Relaxed surfaces of Zn3BeS4 (I-42m)

Miller indices refer to the conventional cell with roughly a = 5.3 Å, c = 10.6 Å. A slab's termination, or an adsorbate's site, needn't be the most stable one. Unless it was free, the lattice is the bulk crystal's, which may come from another functional.

A (110) slab (3 Be, 12 S and 9 Zn atoms), relaxed in r2SCAN with the first 8 atoms held:
24
Lattice="6.4276 0 0 -2.1181 6.0686 0 0 0 23.3709" pbc="T T F"
S 5.42 0.716 10.692
Zn 3.214 0 10.819
Zn -1.059 3.034 10.819
S 1.147 3.75 10.946
Zn 0 0 12.679
S 2.159 0.905 12.679
Be 2.155 3.034 12.679
S 4.167 3.732 12.679
S 1.194 3.716 6.881
S 5.51 0.652 7.131
Zn -0.766 2.853 7.507
Zn 1.363 5.851 7.507
Be 6.416 0.008 8.901
Zn 2.129 3.052 8.9
S 2.006 0.714 8.955
S 4.296 3.939 8.955
S 1.118 3.771 14.377
Zn 3.177 0.012 14.62
Zn 5.345 3.065 14.62
S 5.4 0.729 14.665
Zn 2.425 2.842 16.01
Be -1.857 5.883 15.975
S 2.028 0.668 16.523
S 4.347 3.934 16.523

A (102) slab (6 Be, 24 S and 18 Zn atoms), relaxed in r2SCAN:
48
Lattice="5.263 0 0 0 14.8544 0 0 0 23.4555" pbc="T T F"
S 3.94 7.439 6.859
S 3.878 11.298 6.958
S 3.829 14.691 6.98
S 4.12 3.67 7.088
Zn 2.917 1.82 7.511
Zn 2.919 5.532 7.501
Zn 2.911 9.337 7.475
Be 2.907 12.98 7.538
Zn 5.162 7.412 8.824
Zn 5.196 14.836 8.837
Be 5.203 3.688 8.877
S 1.151 5.445 8.948
Zn 5.19 11.136 8.862
S 1.349 12.992 8.864
S 1.168 1.947 8.956
S 1.304 9.258 9.081
S 3.968 3.703 10.663
Zn 2.567 1.823 10.85
Zn 2.552 5.551 10.828
S 3.796 7.519 10.753
Be 2.557 9.257 10.828
S 3.793 11 10.781
Zn 2.574 12.981 10.855
S 3.994 14.82 10.879
Zn 5.183 3.678 12.627
Zn 5.199 7.405 12.606
S 1.363 9.263 12.576
Zn 5.206 11.102 12.6
Be 5.189 14.826 12.627
S 1.164 1.71 12.702
S 1.161 13.083 12.675
S 1.337 5.526 12.793
S 3.935 14.824 14.375
S 3.782 3.784 14.507
S 3.8 7.282 14.5
Zn 2.53 1.816 14.631
Be 2.572 5.541 14.579
Zn 2.565 9.247 14.619
S 3.98 11.091 14.591
Zn 2.559 12.947 14.593
Zn 0.286 7.408 15.945
Be 0.275 11.103 15.917
Zn 0.288 3.696 15.955
Zn 0.28 14.745 15.981
S 1.489 5.559 16.368
S 1.197 9.392 16.475
S 1.246 12.785 16.498
S 1.308 1.79 16.597
